Relaxed surfaces of CrTa3Se6 (P6322)

Miller indices refer to the conventional cell with roughly a = 6.0 Å, c = 13.0 Å. A slab's termination, or an adsorbate's site, needn't be the most stable one. Unless it was free, the lattice is the bulk crystal's, which may come from another functional.

A (0001) slab with N added as an adsorbate (Cr4NSe24Ta12, net moment 11 μB), relaxed in RPBE with the first 27 atoms held:
41
Lattice="6.0685 0 0 0 10.5109 0 0 0 28.0961" pbc="T T F"
Cr 3.065 8.758 6.502
Se 1.01 1.772 7.849
Se 1.015 5.234 7.849
Se 0.94 8.762 7.834
Se 4.076 0.084 7.865
Se 4.041 3.503 7.872
Se 4.079 6.923 7.863
Ta 0.035 0.025 9.546
Ta 0.005 3.503 9.547
Ta 0.042 6.98 9.542
Ta 3.026 8.758 9.533
Ta 2.992 1.784 9.552
Ta 2.997 5.229 9.553
Se 4.057 3.522 11.235
Se 1.015 5.223 11.249
Se 4.032 7.004 11.188
Se 1.028 8.781 11.209
Se 4.058 10.501 11.19
Se 0.975 1.758 11.252
Cr 3.044 1.752 12.802
Cr 6.059 7.007 12.794
Se 2.059 7.014 14.344
Se 2.019 10.479 14.347
Se 5.071 1.748 14.408
Se 2.006 3.525 14.387
Se 5.044 5.246 14.406
Se 5.046 8.777 14.361
Ta 0.005 3.503 16.042
Ta 0.04 7.033 16.047
Ta 3.033 8.758 16.049
Ta 0.035 10.489 16.046
Ta 2.994 1.731 16.055
Ta 3 5.276 16.052
Se 5.042 1.711 17.737
Se 5.042 5.296 17.737
Se 2.029 7.024 17.743
Se 5.064 8.759 17.724
Se 2.025 10.493 17.742
Se 2.047 3.507 17.759
Cr 6.042 3.504 19.267
N 6.051 3.497 20.806

A (0001) slab with N added as an adsorbate (Cr4NSe24Ta12, net moment 10.6 μB), relaxed in RPBE with the first 27 atoms held:
41
Lattice="6.0685 0 0 0 10.5109 0 0 0 28.0961" pbc="T T F"
Cr 3.065 8.758 6.502
Se 1.01 1.772 7.849
Se 1.015 5.234 7.849
Se 0.94 8.762 7.834
Se 4.076 0.084 7.865
Se 4.041 3.503 7.872
Se 4.079 6.923 7.863
Ta 0.035 0.025 9.546
Ta 0.005 3.503 9.547
Ta 0.042 6.98 9.542
Ta 3.026 8.758 9.533
Ta 2.992 1.784 9.552
Ta 2.997 5.229 9.553
Se 4.057 3.522 11.235
Se 1.015 5.223 11.249
Se 4.032 7.004 11.188
Se 1.028 8.781 11.209
Se 4.058 10.501 11.19
Se 0.975 1.758 11.252
Cr 3.044 1.752 12.802
Cr 6.059 7.007 12.794
Se 2.059 7.014 14.344
Se 2.019 10.479 14.347
Se 5.071 1.748 14.408
Se 2.006 3.525 14.387
Se 5.044 5.246 14.406
Se 5.046 8.777 14.361
Ta 0.042 7.052 16.042
Ta 3.037 8.76 16.044
Ta 0.034 10.472 16.042
Ta 3.01 1.735 16.057
Ta 6.037 3.506 16.068
Ta 3.022 5.27 16.065
Se 5.07 1.663 17.744
Se 5.089 5.358 17.746
Se 2.039 7.034 17.737
Se 5.063 8.761 17.726
Se 2.034 10.488 17.736
Se 1.956 3.498 17.752
Cr 4.075 3.523 18.999
N 4.099 3.525 20.534
